Relaxed structures from a DFT study of N2 adsorbed on AlN(0001), with NH2 on three in four of the top Al atoms and NH3 on the rest

They can include metastable forms and reference structures, such as a clean host or a free molecule. Learned potentials proposed many of the starting structures, and made any amorphous part.

A slab (Al48H36N62), relaxed in r2SCAN+rVV10 with the first 57 atoms held:
146
Lattice="10.7517 0 0 -5.3759 9.3113 0 0 0 29" pbc="T T F"
H 1.787 0.009 5
H -0.886 1.552 5
H 1.786 3.095 5
H 7.163 3.113 5
H 4.49 4.656 5
H 1.787 6.216 5
H 7.163 6.199 5
H -0.885 7.759 5
H 1.787 9.303 5
N 7.169 0.002 6.022
N 4.48 1.552 6.023
N 9.854 1.552 6.022
N 1.793 3.106 6.022
N 7.169 3.103 6.022
N -0.896 4.656 6.023
N 4.478 4.656 6.022
N -3.583 6.209 6.023
N 1.793 6.206 6.022
N -0.897 7.76 6.023
N 4.48 7.759 6.023
N -3.583 9.31 6.023
Al 3.621 0.063 6.587
Al 0.896 1.552 6.617
Al 6.199 1.552 6.587
Al 3.62 3.041 6.587
Al -1.755 3.167 6.587
Al 0.823 4.656 6.587
Al 6.272 4.656 6.617
Al -1.755 6.144 6.587
Al 3.62 6.271 6.587
Al 0.896 7.76 6.617
Al 6.199 7.759 6.587
Al 3.621 9.248 6.587
N 3.584 0 8.482
N 8.96 0 8.482
N 0.896 1.552 8.482
N 6.272 1.552 8.482
N -1.792 3.104 8.482
N 3.584 3.104 8.482
N 0.896 4.656 8.482
N 6.272 4.656 8.482
N -1.792 6.207 8.482
N 3.584 6.207 8.482
N -4.48 7.759 8.482
N 0.896 7.759 8.482
Al 1.792 0 9.07
Al 7.168 0 9.07
Al -0.896 1.552 9.07
Al 4.48 1.552 9.07
Al 1.792 3.104 9.07
Al 7.168 3.104 9.07
Al -0.896 4.656 9.07
Al 4.48 4.656 9.07
Al -3.584 6.207 9.07
Al 1.792 6.207 9.07
Al -0.896 7.759 9.07
Al 4.48 7.759 9.07
N 1.79 0.007 10.945
N 7.162 6.203 10.945
N -0.889 7.757 10.945
N -0.893 1.549 10.952
N 4.48 1.554 10.958
N 1.786 3.103 10.951
N 7.169 3.109 10.951
N -0.895 4.654 10.958
N 4.483 4.652 10.951
N 1.794 6.212 10.951
N 4.478 7.759 10.958
N 1.788 9.31 10.951
Al 8.953 0.003 11.567
Al 0.895 1.554 11.582
Al 6.278 1.556 11.566
Al 3.575 3.107 11.566
Al 8.96 3.097 11.567
Al 0.902 4.661 11.567
Al 6.271 4.654 11.583
Al -1.798 6.211 11.552
Al 3.585 6.199 11.567
Al -4.473 7.763 11.553
Al 0.898 7.759 11.581
Al -1.793 9.304 11.552
N -1.805 6.211 13.426
N -4.47 7.768 13.428
N -1.79 9.298 13.427
N 0.896 1.554 13.461
N 6.275 1.564 13.45
N -1.783 3.095 13.451
N 3.564 3.1 13.451
N 0.901 4.675 13.452
N 6.27 4.655 13.461
N 3.598 6.193 13.452
N 0.898 7.759 13.46
N 3.572 9.308 13.452
Al 4.473 1.545 13.966
Al -0.9 4.665 13.97
Al 4.489 7.758 13.97
Al 1.802 0.004 14.063
Al 7.154 0.005 14.09
Al 9.858 1.538 14.089
Al 1.768 3.111 14.085
Al 7.178 3.113 14.089
Al 4.486 4.632 14.085
Al 1.81 6.225 14.085
Al 7.16 6.214 14.064
Al -0.896 7.748 14.059
N 1.877 0.103 15.925
N 7.001 0.055 15.934
N 9.89 1.382 15.932
N 4.422 1.468 15.896
N 1.578 3.164 15.928
N 7.296 3.217 15.933
N 4.532 4.442 15.928
N -0.944 4.749 15.901
N 7.035 6.23 15.924
N 1.949 6.362 15.927
N -0.853 7.634 15.919
N 4.583 7.752 15.901
H 1.027 0.568 16.24
H 5.212 0.888 16.205
H 3.518 1.025 16.169
H -1.843 4.357 16.21
H 7.062 5.261 16.241
H -0.876 5.753 16.174
H 5.416 7.188 16.174
H -0.034 8.147 16.241
H 4.695 8.725 16.211
H 4.516 2.418 16.266
H -0.169 4.192 16.271
H 3.712 7.361 16.27
H 7.175 0.915 16.43
H 9.056 1.099 16.425
H 7.958 2.634 16.423
H 1.786 4.035 16.396
H 3.677 4.189 16.401
H 2.597 5.749 16.4
H -2.94 6.665 16.409
H -1.627 8.092 16.384
H -3.521 8.522 16.405
H -0.354 2.077 16.464
H 1.891 2.396 16.506
H 6.441 3.308 16.466
H 5.049 5.092 16.505
H 1.125 6.479 16.502
H 1.969 8.575 16.464
N 4.642 0.274 19.003
N -1.551 8.862 19.058

A slab (Al48H36N62), relaxed in r2SCAN+rVV10 with the first 57 atoms held:
146
Lattice="10.7517 0 0 -5.3759 9.3113 0 0 0 29" pbc="T T F"
H 1.787 0.009 5
H -0.886 1.552 5
H 1.786 3.095 5
H 7.163 3.113 5
H 4.49 4.656 5
H 1.787 6.216 5
H 7.163 6.199 5
H -0.885 7.759 5
H 1.787 9.303 5
N 7.169 0.002 6.022
N 4.48 1.552 6.023
N 9.854 1.552 6.022
N 1.793 3.106 6.022
N 7.169 3.103 6.022
N -0.896 4.656 6.023
N 4.478 4.656 6.022
N -3.583 6.209 6.023
N 1.793 6.206 6.022
N -0.897 7.76 6.023
N 4.48 7.759 6.023
N -3.583 9.31 6.023
Al 3.621 0.063 6.587
Al 0.896 1.552 6.617
Al 6.199 1.552 6.587
Al 3.62 3.041 6.587
Al -1.755 3.167 6.587
Al 0.823 4.656 6.587
Al 6.272 4.656 6.617
Al -1.755 6.144 6.587
Al 3.62 6.271 6.587
Al 0.896 7.76 6.617
Al 6.199 7.759 6.587
Al 3.621 9.248 6.587
N 3.584 0 8.482
N 8.96 0 8.482
N 0.896 1.552 8.482
N 6.272 1.552 8.482
N -1.792 3.104 8.482
N 3.584 3.104 8.482
N 0.896 4.656 8.482
N 6.272 4.656 8.482
N -1.792 6.207 8.482
N 3.584 6.207 8.482
N -4.48 7.759 8.482
N 0.896 7.759 8.482
Al 1.792 0 9.07
Al 7.168 0 9.07
Al -0.896 1.552 9.07
Al 4.48 1.552 9.07
Al 1.792 3.104 9.07
Al 7.168 3.104 9.07
Al -0.896 4.656 9.07
Al 4.48 4.656 9.07
Al -3.584 6.207 9.07
Al 1.792 6.207 9.07
Al -0.896 7.759 9.07
Al 4.48 7.759 9.07
N 1.791 0.007 10.945
N 7.162 6.203 10.945
N -0.889 7.757 10.945
N -0.892 1.549 10.952
N 4.481 1.554 10.957
N 1.787 3.103 10.951
N 7.169 3.108 10.952
N -0.894 4.654 10.958
N 4.483 4.652 10.951
N 1.794 6.212 10.951
N 4.478 7.759 10.958
N 1.788 9.31 10.951
Al 8.954 0.003 11.566
Al 0.895 1.554 11.582
Al 6.278 1.556 11.566
Al 3.576 3.107 11.567
Al 8.96 3.097 11.567
Al 0.903 4.661 11.567
Al 6.271 4.654 11.582
Al -1.798 6.211 11.552
Al 3.585 6.199 11.567
Al -4.473 7.762 11.553
Al 0.898 7.759 11.581
Al -1.792 9.305 11.552
N -1.805 6.211 13.426
N -4.47 7.768 13.428
N -1.789 9.299 13.426
N 0.896 1.554 13.461
N 6.275 1.564 13.451
N -1.783 3.095 13.452
N 3.565 3.099 13.452
N 0.902 4.675 13.453
N 6.27 4.654 13.461
N 3.598 6.193 13.453
N 0.898 7.759 13.46
N 3.573 9.308 13.451
Al 4.474 1.544 13.97
Al -0.9 4.665 13.97
Al 4.49 7.758 13.97
Al 1.802 0.004 14.063
Al 7.155 0.005 14.086
Al 9.859 1.538 14.089
Al 1.768 3.111 14.085
Al 7.179 3.113 14.089
Al 4.486 4.631 14.086
Al 1.81 6.225 14.086
Al 7.16 6.213 14.063
Al -0.898 7.749 14.059
N 1.879 0.101 15.924
N 7.008 0.051 15.93
N 9.891 1.382 15.932
N 4.422 1.467 15.901
N 1.579 3.165 15.928
N 7.297 3.216 15.933
N 4.534 4.442 15.928
N -0.941 4.748 15.901
N 7.04 6.23 15.924
N 1.951 6.363 15.929
N -0.848 7.636 15.919
N 4.586 7.751 15.901
H 1.028 0.563 16.242
H 5.209 0.886 16.215
H 3.518 1.025 16.175
H -1.84 4.358 16.212
H 7.065 5.262 16.241
H -0.87 5.752 16.175
H 5.422 7.19 16.173
H -0.018 8.144 16.222
H 4.697 8.725 16.21
H 4.516 2.417 16.271
H -0.166 4.19 16.27
H 3.717 7.358 16.272
H 7.177 0.912 16.429
H 9.056 1.101 16.424
H 7.959 2.634 16.424
H 1.787 4.034 16.399
H 3.679 4.187 16.401
H 2.601 5.748 16.398
H -2.927 6.661 16.4
H -1.608 8.103 16.4
H -3.516 8.518 16.4
H -0.352 2.076 16.465
H 1.888 2.394 16.506
H 6.443 3.309 16.466
H 5.05 5.092 16.505
H 1.129 6.474 16.507
H 1.983 8.572 16.455
N 0.181 8.923 18.998
N 0.405 7.858 19.098

A slab (Al48H36N62), relaxed in r2SCAN+rVV10 with the first 57 atoms held:
146
Lattice="10.7517 0 0 -5.3759 9.3113 0 0 0 29" pbc="T T F"
H 1.787 0.009 5
H -0.886 1.552 5
H 1.786 3.095 5
H 7.163 3.113 5
H 4.49 4.656 5
H 1.787 6.216 5
H 7.163 6.199 5
H -0.885 7.759 5
H 1.787 9.303 5
N 7.169 0.002 6.022
N 4.48 1.552 6.023
N 9.854 1.552 6.022
N 1.793 3.106 6.022
N 7.169 3.103 6.022
N -0.896 4.656 6.023
N 4.478 4.656 6.022
N -3.583 6.209 6.023
N 1.793 6.206 6.022
N -0.897 7.76 6.023
N 4.48 7.759 6.023
N -3.583 9.31 6.023
Al 3.621 0.063 6.587
Al 0.896 1.552 6.617
Al 6.199 1.552 6.587
Al 3.62 3.041 6.587
Al -1.755 3.167 6.587
Al 0.823 4.656 6.587
Al 6.272 4.656 6.617
Al -1.755 6.144 6.587
Al 3.62 6.271 6.587
Al 0.896 7.76 6.617
Al 6.199 7.759 6.587
Al 3.621 9.248 6.587
N 3.584 0 8.482
N 8.96 0 8.482
N 0.896 1.552 8.482
N 6.272 1.552 8.482
N -1.792 3.104 8.482
N 3.584 3.104 8.482
N 0.896 4.656 8.482
N 6.272 4.656 8.482
N -1.792 6.207 8.482
N 3.584 6.207 8.482
N -4.48 7.759 8.482
N 0.896 7.759 8.482
Al 1.792 0 9.07
Al 7.168 0 9.07
Al -0.896 1.552 9.07
Al 4.48 1.552 9.07
Al 1.792 3.104 9.07
Al 7.168 3.104 9.07
Al -0.896 4.656 9.07
Al 4.48 4.656 9.07
Al -3.584 6.207 9.07
Al 1.792 6.207 9.07
Al -0.896 7.759 9.07
Al 4.48 7.759 9.07
N 1.79 0.007 10.945
N 7.162 6.203 10.945
N -0.889 7.757 10.945
N -0.892 1.549 10.952
N 4.48 1.554 10.958
N 1.786 3.103 10.951
N 7.169 3.108 10.951
N -0.894 4.654 10.958
N 4.483 4.652 10.951
N 1.794 6.212 10.951
N 4.478 7.759 10.958
N 1.788 9.31 10.951
Al 8.954 0.003 11.567
Al 0.895 1.553 11.582
Al 6.278 1.556 11.566
Al 3.575 3.107 11.566
Al 8.96 3.097 11.567
Al 0.903 4.661 11.567
Al 6.271 4.654 11.582
Al -1.798 6.211 11.552
Al 3.586 6.199 11.567
Al -4.473 7.763 11.553
Al 0.898 7.759 11.582
Al -1.793 9.304 11.552
N -1.805 6.211 13.427
N -4.47 7.768 13.429
N -1.789 9.298 13.426
N 0.896 1.553 13.462
N 6.275 1.564 13.45
N -1.783 3.095 13.451
N 3.564 3.1 13.451
N 0.901 4.675 13.452
N 6.27 4.654 13.461
N 3.598 6.193 13.452
N 0.898 7.759 13.46
N 3.572 9.308 13.452
Al 4.474 1.545 13.965
Al -0.9 4.664 13.97
Al 4.49 7.758 13.971
Al 1.802 0.004 14.064
Al 7.154 0.005 14.089
Al 9.859 1.538 14.089
Al 1.768 3.111 14.085
Al 7.178 3.113 14.089
Al 4.486 4.631 14.085
Al 1.81 6.225 14.085
Al 7.16 6.213 14.064
Al -0.897 7.748 14.06
N 1.88 0.104 15.926
N 7.002 0.053 15.934
N 9.89 1.381 15.933
N 4.423 1.469 15.894
N 1.579 3.165 15.927
N 7.297 3.215 15.933
N 4.533 4.44 15.927
N -0.942 4.748 15.901
N 7.035 6.227 15.924
N 1.95 6.362 15.928
N -0.849 7.633 15.919
N 4.584 7.751 15.902
H 1.029 0.566 16.242
H 5.214 0.888 16.201
H 3.52 1.026 16.169
H -1.841 4.357 16.211
H 7.063 5.258 16.239
H -0.872 5.752 16.174
H 5.418 7.187 16.174
H -0.027 8.147 16.235
H 4.697 8.725 16.212
H 4.519 2.42 16.263
H -0.167 4.19 16.27
H 3.713 7.361 16.271
H 7.174 0.913 16.433
H 9.055 1.097 16.423
H 7.959 2.632 16.422
H 1.787 4.035 16.397
H 3.676 4.187 16.399
H 2.599 5.748 16.399
H -2.941 6.662 16.41
H -1.619 8.086 16.395
H -3.512 8.524 16.408
H -0.355 2.076 16.466
H 1.888 2.395 16.505
H 6.443 3.306 16.467
H 5.049 5.09 16.505
H 1.127 6.478 16.503
H 1.97 8.573 16.462
N 5.076 0.301 18.982
N -1.141 8.917 19.046
